Relaxed structures from a DFT study of one Li atom on free-standing graphene with a single C vacancy, at 6% biaxial tension

They can include metastable forms and reference structures, such as a clean host or a free molecule. Learned potentials proposed many of the starting structures, and made any amorphous part.

A slab (C71Li, net moment 1 μB), relaxed in r2SCAN+rVV10:
72
Lattice="15.6122 0 0 -7.8061 13.5206 0 0 0 14" pbc="T T F"
C 2.624 1.516 6.371
C 5.218 1.5 6.358
C 7.805 1.5 6.355
C 10.392 1.5 6.357
C 12.986 1.516 6.37
C -0.001 1.735 6.409
C -1.306 2.328 6.371
C 1.304 2.328 6.371
C 3.903 2.254 6.36
C 6.506 2.253 6.356
C 9.103 2.253 6.356
C 11.707 2.254 6.36
C -1.318 3.817 6.359
C 1.316 3.817 6.359
C 3.907 3.77 6.357
C 6.506 3.757 6.356
C 9.104 3.757 6.356
C 11.703 3.77 6.357
C -2.615 4.54 6.356
C -0.001 4.549 6.357
C 2.613 4.54 6.356
C 5.203 4.51 6.356
C 7.805 4.507 6.356
C 10.406 4.51 6.356
C -2.607 6.026 6.354
C -0.001 6.035 6.354
C 2.605 6.026 6.354
C 5.201 6.01 6.355
C 7.805 6.007 6.356
C 10.409 6.01 6.355
C -3.903 6.762 6.354
C -1.302 6.774 6.353
C 1.299 6.774 6.353
C 3.9 6.762 6.354
C 6.502 6.759 6.356
C 9.108 6.759 6.356
C -3.892 8.251 6.354
C -1.298 8.265 6.353
C 1.296 8.265 6.353
C 3.889 8.251 6.354
C 6.494 8.251 6.357
C 9.116 8.251 6.357
C -5.183 8.988 6.356
C -2.592 9.007 6.353
C -0.002 9.014 6.353
C 2.589 9.007 6.353
C 5.181 8.987 6.356
C 7.805 9.013 6.36
C -5.161 10.472 6.359
C -2.581 10.503 6.354
C -0.001 10.511 6.353
C 2.579 10.503 6.353
C 5.158 10.472 6.358
C 7.805 10.49 6.37
C -6.445 11.227 6.371
C -3.869 11.247 6.357
C 3.866 11.247 6.357
C 6.442 11.226 6.371
C -1.291 11.26 6.354
C 1.288 11.26 6.353
C -6.305 12.653 6.409
C 6.303 12.653 6.409
C -3.844 12.753 6.359
C -1.286 12.765 6.355
C 1.284 12.765 6.354
C 3.841 12.753 6.358
C -5.139 13.488 6.372
C -2.57 13.515 6.357
C -0.001 13.519 6.355
C 2.567 13.515 6.356
C 5.137 13.487 6.371
Li -0.002 0.001 7.647
